Relaxed structures from a DFT study of N on O's site next to Sn on In's site in InGaZnO4 (P2/m)

They can include metastable forms and reference structures, such as a clean host or a free molecule. Learned potentials proposed many of the starting structures, and made any amorphous part.

A periodic cell (Ga24In23NO95SnZn24, charge +1, net moment 1 μB), relaxed in HSE06:
168
Lattice="-9.4983 3.2922 -8.6329 -2.0037 -9.8765 8.6329 -7.7547 6.5843 8.6329" pbc="T T T"
O -11.449 4.939 -5.449
O -8.603 3.294 -5.329
In -10.502 0.001 -4.32
In -7.624 1.649 -4.327
In -10.499 3.295 -4.322
O -6.648 -0.001 -3.318
O -12.404 3.295 -3.318
O -9.553 -1.644 -3.189
O -9.551 1.649 -3.193
Zn -12.443 -0.003 -1.337
Zn -6.691 -0.003 -1.334
Ga -9.555 1.648 -1.258
Zn -12.444 3.296 -1.34
Zn -6.694 3.29 -1.34
Ga -9.551 4.943 -1.258
Zn -12.439 6.592 -1.327
Ga -9.549 -1.646 -1.248
Ga -3.806 1.64 -1.242
Ga -15.299 8.236 -1.237
O -4.712 -0.015 -1.058
O -10.46 -3.287 -1.034
O -10.464 -0.001 -1.039
O -10.465 3.299 -1.047
O -7.709 -1.642 -0.922
O -13.457 1.646 -0.918
O -7.71 1.643 -0.924
O -13.465 4.939 -0.935
O -9.539 -4.937 0.929
O -9.544 -1.639 0.949
O -3.786 -1.644 0.932
O -3.797 1.639 0.924
O -9.556 1.65 0.914
O -15.302 4.936 0.916
O -9.553 4.94 0.945
O -15.289 8.228 0.92
O -12.544 -3.296 1.039
O -1.042 -0.004 1.032
O -12.538 6.589 1.029
O -6.794 -3.281 1.06
O -12.538 -0.002 1.068
O -6.799 0.011 1.076
O -12.54 3.299 1.062
O -6.806 3.28 1.084
Ga -7.697 -4.933 1.245
Ga -13.458 -1.652 1.222
Ga -13.457 1.647 1.21
Ga -7.72 1.644 1.215
Ga -13.457 4.948 1.218
Zn -10.561 -6.585 1.315
Zn -10.564 -3.293 1.315
Zn -4.813 -3.285 1.331
Ga -7.704 -1.64 1.256
Ga -1.95 -1.644 1.26
Zn -10.564 0.003 1.285
Zn -4.812 -0.004 1.321
Zn -10.566 3.294 1.285
Zn -16.308 6.588 1.33
O -7.702 -4.934 3.194
O -13.455 -1.646 3.177
O -7.712 -1.631 3.216
O -1.953 -1.64 3.199
O -13.47 1.65 3.166
O -7.815 1.643 3.217
O -13.456 4.945 3.172
O -7.719 4.922 3.214
O -13.451 8.229 3.185
O -10.608 -3.277 3.309
O -4.857 -3.293 3.317
O -4.863 0.003 3.312
O -10.558 0.077 3.317
O -10.563 3.212 3.32
O -16.356 3.293 3.322
O -4.861 3.287 3.308
O -16.354 6.585 3.315
O -10.608 6.57 3.319
In -12.536 -0.002 4.246
In -12.541 3.301 4.238
In -6.754 -6.586 4.313
In -9.628 -4.937 4.304
In -3.879 -4.941 4.318
In -12.507 -3.292 4.31
In -6.753 -3.299 4.325
In -9.629 -1.652 4.321
In -15.387 -1.647 4.316
In -3.878 -1.647 4.313
In -6.741 -0.01 4.329
In -15.397 1.646 4.329
Sn -9.611 1.643 4.327
In -3.873 1.647 4.307
In -6.744 3.298 4.32
In -15.388 4.942 4.322
In -9.633 4.94 4.327
In -12.509 6.587 4.314
O -8.656 -6.584 5.313
O -2.904 -6.584 5.329
O -14.404 -3.289 5.313
O -8.659 -3.288 5.324
O -2.903 -3.292 5.318
O -14.397 0.005 5.31
O -8.679 0.066 5.316
O -8.679 3.22 5.314
O -14.393 3.291 5.313
O -5.811 -8.238 5.443
O -11.553 -4.932 5.432
O -5.806 -4.945 5.446
O -11.555 -1.601 5.412
O -5.806 -1.648 5.448
O -5.819 1.647 5.427
O -11.561 4.889 5.413
O -17.31 1.648 5.451
N -11.41 1.638 5.48
Zn -2.944 -6.584 7.315
Zn -8.701 -3.302 7.317
Zn -14.436 0.009 7.305
Zn -8.689 -0.004 7.346
Zn -14.439 3.297 7.307
Zn -8.687 3.288 7.343
Zn -8.696 6.583 7.326
Ga -5.813 -4.943 7.39
Ga -5.81 -1.652 7.397
Ga -11.551 -1.639 7.379
Ga -17.303 1.65 7.4
Ga -5.812 1.647 7.385
Ga -11.557 4.927 7.381
Ga -11.524 1.646 7.471
O -6.725 -6.59 7.596
O -12.456 -3.285 7.567
O -6.722 -3.297 7.588
O -18.215 0.003 7.591
O -12.459 -0.004 7.598
O -6.717 -0.002 7.566
O -12.465 3.291 7.603
O -6.715 3.296 7.569
O -3.968 -8.23 7.701
O -9.718 -4.951 7.716
O -3.967 -4.933 7.713
O -15.459 -1.637 7.693
O -9.712 -1.646 7.679
O -15.458 1.654 7.702
O -9.717 4.926 7.677
O -9.666 1.642 7.792
O -5.805 -1.648 9.548
O -5.805 -4.941 9.562
O -11.54 -1.651 9.565
O -11.543 1.646 9.569
O -8.806 -3.302 9.687
O -14.542 0.006 9.678
O -8.788 -0.025 9.702
O -8.786 3.308 9.698
Ga -3.957 -8.233 9.869
Zn -6.82 -6.59 9.946
Ga -9.716 -4.947 9.887
Ga -9.707 -1.657 9.904
Ga -15.451 -1.64 9.871
Ga -9.685 1.643 9.887
Zn -12.567 -3.286 9.96
Zn -6.822 -3.296 9.959
Zn -12.565 -0.008 9.964
Zn -6.812 -0.003 9.971
O -9.713 -1.656 11.845
O -9.703 1.644 11.827
O -6.865 -3.293 11.949
O -12.606 -0.007 11.95
In -8.762 -3.292 12.964
In -11.637 -1.65 12.965
In -8.762 0 12.956
O -10.664 -3.307 13.965
O -7.815 -4.941 14.075

A periodic cell (Ga24In23NO95SnZn24), relaxed in HSE06:
168
Lattice="-9.4983 3.2922 -8.6329 -2.0037 -9.8765 8.6329 -7.7547 6.5843 8.6329" pbc="T T T"
O -11.449 4.943 -5.442
O -8.603 3.291 -5.323
In -10.499 -0.002 -4.314
In -7.623 1.644 -4.322
In -10.5 3.296 -4.313
O -6.644 -0.002 -3.317
O -12.406 3.295 -3.316
O -9.548 -1.647 -3.186
O -9.549 1.647 -3.192
Zn -12.448 -0.002 -1.332
Zn -6.689 0.002 -1.335
Zn -12.448 3.294 -1.326
Zn -6.69 3.29 -1.341
Ga -9.549 4.944 -1.252
Zn -12.443 6.584 -1.328
Ga -9.548 -1.648 -1.245
Ga -9.552 1.648 -1.25
Ga -3.804 1.646 -1.245
Ga -15.305 8.229 -1.24
O -10.464 -0.003 -1.052
O -10.463 3.3 -1.058
O -10.464 -3.292 -1.041
O -4.714 -0.001 -1.037
O -7.705 -1.634 -0.917
O -13.465 1.646 -0.938
O -7.703 1.647 -0.934
O -13.47 4.941 -0.947
O -9.547 -4.941 0.931
O -9.544 -1.649 0.927
O -3.785 -1.633 0.94
O -9.554 1.65 0.885
O -3.794 1.649 0.932
O -15.29 4.934 0.932
O -9.543 4.944 0.923
O -15.298 8.224 0.928
O -12.547 -3.286 1.049
O -12.539 0.003 1.035
O -1.042 0.003 1.04
O -12.539 3.292 1.029
O -12.545 6.576 1.045
O -6.799 -3.283 1.059
O -6.804 0.017 1.083
O -6.804 3.281 1.082
Ga -7.702 -4.936 1.241
Ga -13.462 1.647 1.239
Ga -7.727 1.648 1.237
Zn -10.563 -6.587 1.322
Zn -10.566 -3.294 1.314
Zn -4.806 -3.293 1.306
Ga -13.451 -1.638 1.254
Ga -7.706 -1.639 1.251
Ga -1.948 -1.643 1.258
Zn -10.563 0.001 1.287
Zn -4.814 0.004 1.322
Zn -10.563 3.296 1.289
Ga -13.45 4.931 1.257
Zn -16.313 6.579 1.332
O -7.704 -4.936 3.19
O -13.43 -1.617 3.203
O -7.709 -1.633 3.207
O -1.949 -1.64 3.2
O -13.495 1.648 3.161
O -7.83 1.649 3.222
O -13.428 4.91 3.203
O -7.708 4.931 3.207
O -13.453 8.222 3.187
O -10.603 -3.287 3.304
O -4.859 -3.282 3.31
O -10.518 0.043 3.277
O -4.868 0.01 3.315
O -16.358 3.291 3.315
O -10.518 3.254 3.278
O -4.863 3.292 3.312
O -16.349 6.578 3.318
O -10.602 6.58 3.309
In -6.751 -6.588 4.303
In -9.628 -4.936 4.307
In -3.877 -4.939 4.292
In -12.502 -3.283 4.312
In -6.752 -3.295 4.316
In -15.377 -1.64 4.314
In -9.63 -1.647 4.311
In -3.882 -1.644 4.315
In -12.492 0.035 4.35
In -6.759 0.001 4.321
In -15.38 1.646 4.318
Sn -9.676 1.647 4.345
In -3.877 1.65 4.314
In -6.757 3.295 4.317
In -15.373 4.93 4.32
In -9.631 4.941 4.317
In -12.501 6.577 4.313
In -12.491 3.259 4.352
O -8.65 -6.584 5.31
O -2.905 -6.583 5.318
O -14.405 -3.288 5.314
O -8.654 -3.285 5.318
O -2.906 -3.294 5.314
O -14.424 -0.004 5.332
O -8.683 0.07 5.316
O -8.681 3.224 5.318
O -14.421 3.294 5.335
O -5.808 -8.232 5.443
O -11.551 -4.933 5.436
O -5.805 -4.944 5.435
O -11.537 -1.654 5.434
O -5.818 -1.64 5.444
O -17.309 1.646 5.448
N -11.479 1.647 5.388
O -5.823 1.65 5.426
O -11.54 4.949 5.439
Zn -2.947 -6.58 7.305
Zn -8.697 -3.297 7.309
Zn -14.442 0.002 7.318
Zn -8.702 0.007 7.336
Ga -11.539 1.647 7.308
Zn -14.441 3.297 7.32
Zn -8.7 3.283 7.337
Zn -8.697 6.584 7.318
Ga -5.805 -4.94 7.378
Ga -11.552 -1.641 7.387
Ga -5.812 -1.647 7.394
Ga -17.306 1.646 7.393
Ga -5.81 1.647 7.384
Ga -11.555 4.935 7.391
O -6.72 -6.583 7.599
O -12.465 -3.288 7.581
O -6.719 -3.3 7.583
O -18.217 -0.001 7.59
O -12.465 -0.004 7.621
O -6.724 0.005 7.57
O -12.466 3.298 7.626
O -6.722 3.29 7.58
O -3.965 -8.227 7.703
O -9.71 -4.948 7.705
O -3.968 -4.938 7.703
O -15.467 -1.649 7.708
O -9.707 -1.646 7.692
O -15.465 1.65 7.716
O -9.711 4.932 7.697
O -9.704 1.646 7.767
O -5.809 -1.645 9.534
O -5.793 -4.936 9.576
O -11.537 -1.656 9.565
O -11.549 1.648 9.608
O -8.799 -3.301 9.681
O -14.552 -0.002 9.683
O -8.792 -0.013 9.69
O -8.789 3.302 9.692
Ga -3.955 -8.226 9.877
Ga -9.71 -4.943 9.885
Ga -9.703 -1.652 9.892
Ga -15.457 -1.649 9.873
Zn -12.56 0.003 9.936
Ga -9.71 1.645 9.872
Zn -6.816 -6.582 9.951
Zn -12.568 -3.289 9.952
Zn -6.817 -3.293 9.958
Zn -6.817 -0.001 9.966
O -9.705 -1.654 11.836
O -9.693 1.646 11.829
O -6.866 -3.294 11.945
O -12.609 -0.01 11.939
In -8.756 -3.291 12.962
In -11.634 -1.647 12.952
In -8.756 0.001 12.954
O -10.66 -3.302 13.96
O -7.818 -4.946 14.078

A periodic cell (Ga24In23NO95SnZn24, charge +1, net moment 1 μB), relaxed in DD-r2SCAN (24.7% exact exchange):
168
Lattice="-9.4467 3.2725 -8.5453 -1.9887 -9.8174 8.5453 -7.7065 6.545 8.5453" pbc="T T T"
O -11.383 4.91 -5.395
O -8.554 3.275 -5.277
In -10.441 0.002 -4.274
In -7.581 1.64 -4.281
In -10.439 3.276 -4.276
O -6.61 0 -3.278
O -12.332 3.276 -3.28
O -9.498 -1.633 -3.151
O -9.497 1.64 -3.157
Zn -12.369 -0.003 -1.314
Zn -6.65 -0.002 -1.309
Zn -12.37 3.277 -1.317
Zn -6.653 3.27 -1.316
Zn -12.365 6.553 -1.304
Ga -9.496 -1.636 -1.227
Ga -9.502 1.639 -1.238
Ga -3.785 1.63 -1.223
Ga -9.497 4.914 -1.236
Ga -15.212 8.187 -1.219
O -10.399 -3.267 -1.019
O -10.403 0 -1.024
O -4.684 -0.014 -1.042
O -10.404 3.28 -1.031
O -7.665 -1.632 -0.911
O -13.38 1.637 -0.909
O -7.667 1.634 -0.914
O -13.388 4.91 -0.926
O -9.481 -4.907 0.923
O -9.486 -1.629 0.941
O -3.761 -1.633 0.925
O -9.498 1.641 0.907
O -3.772 1.63 0.917
O -15.212 4.908 0.908
O -9.496 4.911 0.936
O -15.198 8.179 0.913
O -12.47 -3.276 1.025
O -6.754 -3.261 1.047
O -1.035 -0.003 1.019
O -12.464 6.551 1.015
O -12.465 -0.002 1.057
O -6.758 0.011 1.062
O -12.467 3.28 1.051
O -6.765 3.261 1.069
Ga -7.649 -4.903 1.228
Ga -13.378 -1.642 1.204
Ga -7.656 -1.631 1.238
Ga -1.935 -1.633 1.241
Ga -13.377 1.637 1.193
Ga -7.672 1.635 1.199
Ga -13.377 4.92 1.2
Zn -10.5 -6.546 1.295
Zn -10.503 -3.273 1.295
Zn -4.785 -3.265 1.31
Zn -10.503 0.003 1.267
Zn -4.784 -0.004 1.299
Zn -10.505 3.275 1.267
Zn -16.214 6.55 1.31
O -13.376 -1.64 3.142
O -13.39 1.64 3.132
O -13.377 4.919 3.137
O -7.655 -4.904 3.16
O -7.665 -1.62 3.181
O -1.939 -1.63 3.165
O -7.766 1.633 3.18
O -7.672 4.893 3.178
O -13.37 8.18 3.151
O -10.545 -3.256 3.274
O -4.827 -3.272 3.281
O -4.832 0.004 3.275
O -10.494 0.078 3.281
O -10.499 3.192 3.283
O -16.258 3.274 3.286
O -4.83 3.268 3.272
O -16.257 6.546 3.279
O -10.545 6.53 3.283
In -12.462 -0.003 4.198
In -12.467 3.283 4.192
In -6.712 -6.547 4.27
In -9.57 -4.906 4.261
In -3.854 -4.912 4.275
In -12.432 -3.272 4.27
In -6.712 -3.279 4.282
In -15.295 -1.637 4.273
In -9.571 -1.641 4.279
In -3.852 -1.637 4.27
In -6.699 -0.01 4.285
In -15.305 1.637 4.287
Sn -9.551 1.634 4.279
In -3.848 1.637 4.264
In -6.702 3.279 4.275
In -15.297 4.913 4.28
In -9.575 4.911 4.284
In -12.434 6.548 4.273
O -8.603 -6.544 5.264
O -2.885 -6.544 5.279
O -14.318 -3.269 5.265
O -8.606 -3.267 5.275
O -2.883 -3.272 5.269
O -14.308 0.005 5.259
O -8.627 0.069 5.264
O -8.626 3.199 5.262
O -14.305 3.273 5.263
O -5.775 -8.189 5.392
O -11.483 -4.902 5.382
O -5.77 -4.915 5.394
O -11.487 -1.588 5.361
O -5.77 -1.638 5.396
O -17.208 1.638 5.399
N -11.34 1.63 5.43
O -5.783 1.638 5.375
O -11.493 4.857 5.363
Zn -2.921 -6.545 7.25
Zn -14.346 0.01 7.239
Zn -14.35 3.278 7.242
Ga -5.777 -4.913 7.322
Zn -8.645 -3.282 7.253
Ga -11.483 -1.628 7.311
Ga -5.774 -1.642 7.327
Zn -8.634 -0.003 7.277
Ga -17.201 1.64 7.331
Ga -5.777 1.637 7.316
Zn -8.632 3.268 7.275
Ga -11.488 4.897 7.313
Zn -8.64 6.543 7.26
Ga -11.456 1.637 7.406
O -6.682 -6.551 7.523
O -12.38 -3.264 7.494
O -6.679 -3.277 7.515
O -18.106 0.003 7.518
O -12.383 -0.002 7.53
O -6.674 -0.001 7.492
O -12.389 3.272 7.535
O -6.673 3.277 7.496
O -3.942 -8.181 7.622
O -9.659 -4.921 7.639
O -3.942 -4.903 7.635
O -15.367 -1.626 7.614
O -9.653 -1.635 7.602
O -15.366 1.644 7.623
O -9.658 4.896 7.598
O -9.607 1.633 7.713
O -5.765 -4.911 9.467
O -11.467 -1.641 9.469
O -5.766 -1.637 9.453
O -11.468 1.636 9.479
O -8.75 -3.282 9.585
O -14.454 0.006 9.578
O -8.732 -0.024 9.602
O -8.73 3.289 9.598
Ga -3.927 -8.183 9.765
Zn -6.777 -6.55 9.838
Ga -9.653 -4.917 9.78
Ga -15.355 -1.629 9.767
Ga -9.644 -1.646 9.797
Ga -9.621 1.634 9.785
Zn -12.491 -3.265 9.852
Zn -6.779 -3.275 9.851
Zn -12.489 -0.008 9.856
Zn -6.77 -0.002 9.862
O -9.651 -1.646 11.722
O -9.64 1.635 11.708
O -6.819 -3.273 11.826
O -12.528 -0.007 11.826
In -8.705 -3.271 12.832
In -11.563 -1.64 12.835
In -8.705 0 12.826
O -10.596 -3.288 13.828
O -7.765 -4.911 13.936

A periodic cell (Ga24In23NO95SnZn24), relaxed in DD-r2SCAN (24.7% exact exchange):
168
Lattice="-9.4467 3.2725 -8.5453 -1.9887 -9.8174 8.5453 -7.7065 6.545 8.5453" pbc="T T T"
O -11.383 4.914 -5.388
O -8.554 3.272 -5.27
In -10.439 -0.002 -4.269
In -7.58 1.635 -4.276
In -10.441 3.277 -4.267
O -6.607 -0.001 -3.278
O -12.335 3.276 -3.278
O -9.493 -1.637 -3.15
O -9.495 1.637 -3.156
Zn -12.374 -0.002 -1.309
Zn -6.649 0.002 -1.31
Zn -12.374 3.275 -1.303
Zn -6.65 3.27 -1.316
Zn -12.369 6.546 -1.304
Ga -9.495 -1.638 -1.225
Ga -9.499 1.638 -1.23
Ga -3.784 1.636 -1.224
Ga -9.496 4.915 -1.231
Ga -15.217 8.18 -1.22
O -10.403 -3.272 -1.025
O -10.404 -0.003 -1.037
O -4.687 -0.001 -1.02
O -10.403 3.281 -1.043
O -7.662 -1.624 -0.906
O -13.389 1.636 -0.928
O -7.66 1.637 -0.923
O -13.393 4.912 -0.936
O -9.489 -4.911 0.925
O -9.487 -1.638 0.92
O -3.76 -1.622 0.935
O -9.497 1.64 0.879
O -3.769 1.639 0.925
O -15.2 4.905 0.924
O -9.486 4.914 0.916
O -15.207 8.176 0.921
O -12.474 -3.267 1.036
O -6.76 -3.263 1.048
O -12.466 0.004 1.023
O -1.035 0.004 1.028
O -12.466 3.272 1.016
O -12.472 6.537 1.032
O -6.764 0.017 1.07
O -6.764 3.261 1.069
Ga -7.655 -4.906 1.225
Ga -13.37 -1.628 1.236
Ga -7.659 -1.629 1.234
Ga -1.934 -1.633 1.241
Ga -13.382 1.637 1.221
Ga -7.681 1.638 1.222
Ga -13.37 4.902 1.238
Zn -10.502 -6.548 1.302
Zn -10.505 -3.274 1.295
Zn -4.78 -3.272 1.287
Zn -10.503 0.001 1.269
Zn -4.787 0.005 1.302
Zn -10.503 3.277 1.27
Zn -16.219 6.541 1.311
O -13.414 1.639 3.128
O -7.657 -4.906 3.157
O -13.35 -1.608 3.168
O -7.662 -1.623 3.174
O -1.935 -1.63 3.167
O -10.455 0.044 3.243
O -7.785 1.639 3.188
O -10.455 3.234 3.244
O -13.348 4.881 3.168
O -7.662 4.902 3.173
O -13.373 8.173 3.154
O -10.539 -3.267 3.269
O -4.829 -3.262 3.274
O -4.838 0.011 3.279
O -16.261 3.271 3.279
O -4.833 3.273 3.276
O -16.253 6.539 3.282
O -10.539 6.541 3.274
In -6.71 -6.549 4.261
In -9.57 -4.906 4.266
In -3.852 -4.909 4.251
In -12.428 -3.263 4.27
In -6.711 -3.275 4.273
In -15.286 -1.63 4.27
In -9.573 -1.637 4.271
In -3.857 -1.634 4.272
In -12.417 0.035 4.306
In -6.718 0.001 4.278
In -15.289 1.636 4.277
Sn -9.619 1.638 4.305
In -3.853 1.64 4.272
In -12.417 3.24 4.309
In -6.716 3.275 4.273
In -15.282 4.901 4.277
In -9.573 4.911 4.276
In -12.427 6.538 4.271
O -8.598 -6.544 5.263
O -2.886 -6.543 5.269
O -14.319 -3.268 5.265
O -8.602 -3.265 5.27
O -2.887 -3.274 5.265
O -14.338 -0.004 5.282
O -8.629 0.07 5.267
N -11.409 1.638 5.344
O -8.627 3.205 5.268
O -14.334 3.275 5.286
O -5.773 -8.183 5.393
O -11.482 -4.903 5.385
O -5.769 -4.914 5.385
O -11.469 -1.644 5.384
O -5.782 -1.63 5.392
O -17.207 1.636 5.398
O -5.788 1.64 5.376
O -11.472 4.92 5.389
Zn -2.925 -6.541 7.241
Zn -8.642 -3.277 7.246
Ga -5.769 -4.911 7.312
Ga -11.484 -1.631 7.32
Ga -5.777 -1.637 7.325
Zn -14.353 0.003 7.252
Zn -8.646 0.007 7.269
Ga -17.204 1.636 7.326
Ga -11.471 1.638 7.252
Ga -5.775 1.637 7.316
Zn -14.353 3.277 7.255
Zn -8.645 3.265 7.27
Ga -11.486 4.906 7.324
Zn -8.642 6.546 7.255
O -6.678 -6.543 7.527
O -12.39 -3.268 7.51
O -6.676 -3.28 7.512
O -18.108 -0.001 7.518
O -6.681 0.005 7.498
O -6.679 3.271 7.508
O -3.94 -8.178 7.626
O -9.652 -4.918 7.629
O -3.943 -4.909 7.627
O -15.375 -1.638 7.63
O -9.649 -1.635 7.615
O -12.391 -0.005 7.553
O -15.373 1.641 7.639
O -12.392 3.28 7.557
O -9.653 4.903 7.62
O -9.642 1.636 7.691
O -5.77 -1.635 9.44
O -5.754 -4.906 9.481
O -11.464 -1.646 9.472
O -11.475 1.638 9.507
O -8.744 -3.281 9.58
O -14.464 -0.002 9.584
O -8.736 -0.013 9.592
O -8.734 3.283 9.594
Ga -3.926 -8.177 9.773
Zn -6.775 -6.543 9.843
Ga -9.648 -4.913 9.78
Zn -12.493 -3.269 9.845
Ga -15.361 -1.639 9.769
Ga -9.64 -1.642 9.787
Zn -12.485 0.002 9.829
Ga -9.646 1.636 9.769
Zn -6.775 -3.273 9.85
Zn -6.775 -0.001 9.858
O -9.644 -1.644 11.715
O -9.632 1.636 11.707
O -6.821 -3.274 11.822
O -12.531 -0.01 11.816
In -8.7 -3.271 12.832
In -11.561 -1.638 12.823
In -8.7 0.001 12.824
O -10.592 -3.283 13.824
O -7.767 -4.917 13.939

A periodic cell (Ga24In23NO95SnZn24, charge +1, net moment 1 μB), relaxed in r2SCAN:
168
Lattice="-9.5138 3.2959 -8.5977 -2.0024 -9.8877 8.5977 -7.7605 6.5918 8.5977" pbc="T T T"
O -11.465 4.947 -5.43
O -8.614 3.298 -5.317
In -10.515 0.002 -4.302
In -7.634 1.651 -4.308
In -10.514 3.299 -4.304
O -6.657 -0.001 -3.292
O -12.419 3.299 -3.293
O -9.565 -1.645 -3.168
O -9.564 1.651 -3.174
Zn -12.458 -0.002 -1.318
Zn -6.698 -0.001 -1.315
Zn -12.459 3.299 -1.32
Zn -6.701 3.293 -1.321
Zn -12.453 6.597 -1.309
Ga -9.564 -1.647 -1.232
Ga -3.813 1.644 -1.226
Ga -9.569 1.65 -1.243
Ga -9.565 4.948 -1.241
Ga -15.32 8.245 -1.223
O -10.477 -3.29 -1.019
O -10.482 0 -1.023
O -4.724 -0.012 -1.041
O -10.483 3.303 -1.03
O -7.717 -1.641 -0.913
O -13.473 1.648 -0.914
O -7.719 1.646 -0.918
O -13.48 4.944 -0.93
O -9.551 -4.942 0.926
O -9.556 -1.641 0.945
O -3.792 -1.646 0.925
O -3.801 1.642 0.921
O -9.569 1.652 0.912
O -15.32 4.942 0.914
O -9.566 4.946 0.94
O -15.308 8.237 0.917
O -12.553 -3.297 1.029
O -6.794 -3.284 1.045
O -1.037 -0.002 1.021
O -12.549 3.301 1.047
O -12.548 6.595 1.019
O -12.547 -0.001 1.055
O -6.801 0.012 1.065
O -6.807 3.283 1.073
Ga -7.702 -4.938 1.23
Ga -13.469 -1.651 1.214
Ga -7.709 -1.642 1.241
Ga -1.948 -1.645 1.242
Ga -13.471 1.649 1.203
Ga -7.726 1.647 1.207
Ga -13.468 4.951 1.21
Zn -10.573 -6.593 1.3
Zn -10.576 -3.297 1.3
Zn -4.817 -3.291 1.313
Zn -10.577 0.003 1.27
Zn -4.817 -0.003 1.305
Zn -10.579 3.299 1.27
Zn -16.327 6.595 1.314
O -13.49 1.652 3.149
O -7.708 -4.94 3.174
O -13.466 -1.643 3.164
O -7.718 -1.633 3.196
O -1.953 -1.642 3.179
O -7.821 1.645 3.2
O -13.466 4.944 3.16
O -7.725 4.929 3.194
O -13.464 8.238 3.167
O -10.618 -3.281 3.286
O -4.859 -3.296 3.293
O -4.865 0.004 3.289
O -10.568 0.073 3.29
O -10.572 3.221 3.292
O -16.374 3.298 3.298
O -4.864 3.292 3.285
O -16.371 6.592 3.291
O -10.618 6.58 3.295
In -12.545 0.003 4.243
In -12.548 3.298 4.241
In -6.759 -6.594 4.295
In -9.637 -4.943 4.287
In -3.881 -4.946 4.301
In -12.519 -3.295 4.295
In -6.758 -3.302 4.307
In -9.637 -1.655 4.304
In -15.402 -1.648 4.299
In -3.88 -1.649 4.296
In -6.748 -0.009 4.311
In -15.412 1.649 4.31
Sn -9.627 1.646 4.314
In -3.876 1.649 4.292
In -6.75 3.302 4.302
In -15.403 4.947 4.304
In -9.641 4.948 4.309
In -12.52 6.594 4.298
O -8.663 -6.591 5.303
O -2.904 -6.591 5.318
O -14.419 -3.292 5.304
O -8.666 -3.293 5.314
O -2.903 -3.295 5.308
O -14.414 0.005 5.303
O -8.688 0.065 5.305
O -8.688 3.226 5.303
O -14.412 3.296 5.307
O -5.814 -8.246 5.428
O -5.81 -4.95 5.43
O -11.563 -4.939 5.418
O -5.811 -1.65 5.431
O -11.564 -1.609 5.401
N -11.443 1.646 5.448
O -5.823 1.649 5.412
O -17.329 1.65 5.435
O -11.569 4.903 5.403
Zn -2.942 -6.59 7.297
Zn -8.705 -3.307 7.299
Zn -14.449 0.009 7.289
Zn -8.695 -0.004 7.326
Zn -14.453 3.302 7.292
Zn -8.693 3.293 7.324
Zn -8.701 6.593 7.307
Ga -5.818 -4.948 7.371
Ga -5.816 -1.654 7.376
Ga -11.563 -1.642 7.362
Ga -5.817 1.649 7.365
Ga -17.324 1.652 7.379
Ga -11.536 1.65 7.427
Ga -11.568 4.936 7.365
O -12.473 -3.289 7.548
O -6.727 -0.001 7.544
O -6.725 3.299 7.549
O -6.735 -6.596 7.576
O -6.731 -3.301 7.567
O -18.238 0.003 7.57
O -12.474 -0.001 7.572
O -12.481 3.297 7.58
O -3.967 -8.237 7.673
O -9.724 -4.957 7.689
O -3.966 -4.938 7.683
O -15.472 -1.639 7.666
O -9.716 -1.649 7.655
O -15.471 1.656 7.675
O -9.721 4.933 7.653
O -9.675 1.645 7.751
O -5.806 -4.946 9.525
O -11.552 -1.651 9.521
O -5.81 -1.649 9.508
O -11.554 1.648 9.528
O -8.806 -3.306 9.638
O -14.548 0.005 9.629
O -8.787 3.31 9.649
O -8.789 -0.022 9.652
Ga -3.953 -8.241 9.822
Ga -9.719 -4.952 9.837
Ga -9.711 -1.658 9.85
Ga -15.461 -1.642 9.822
Ga -9.692 1.645 9.838
Zn -6.824 -6.597 9.896
Zn -12.579 -3.288 9.908
Zn -6.826 -3.299 9.908
Zn -12.575 -0.005 9.912
Zn -6.817 -0.002 9.918
O -9.719 -1.657 11.788
O -9.71 1.647 11.774
O -6.867 -3.297 11.891
O -12.615 -0.006 11.89
In -8.766 -3.294 12.911
In -11.644 -1.65 12.912
In -8.766 0 12.903
O -10.669 -3.309 13.92
O -7.818 -4.947 14.025
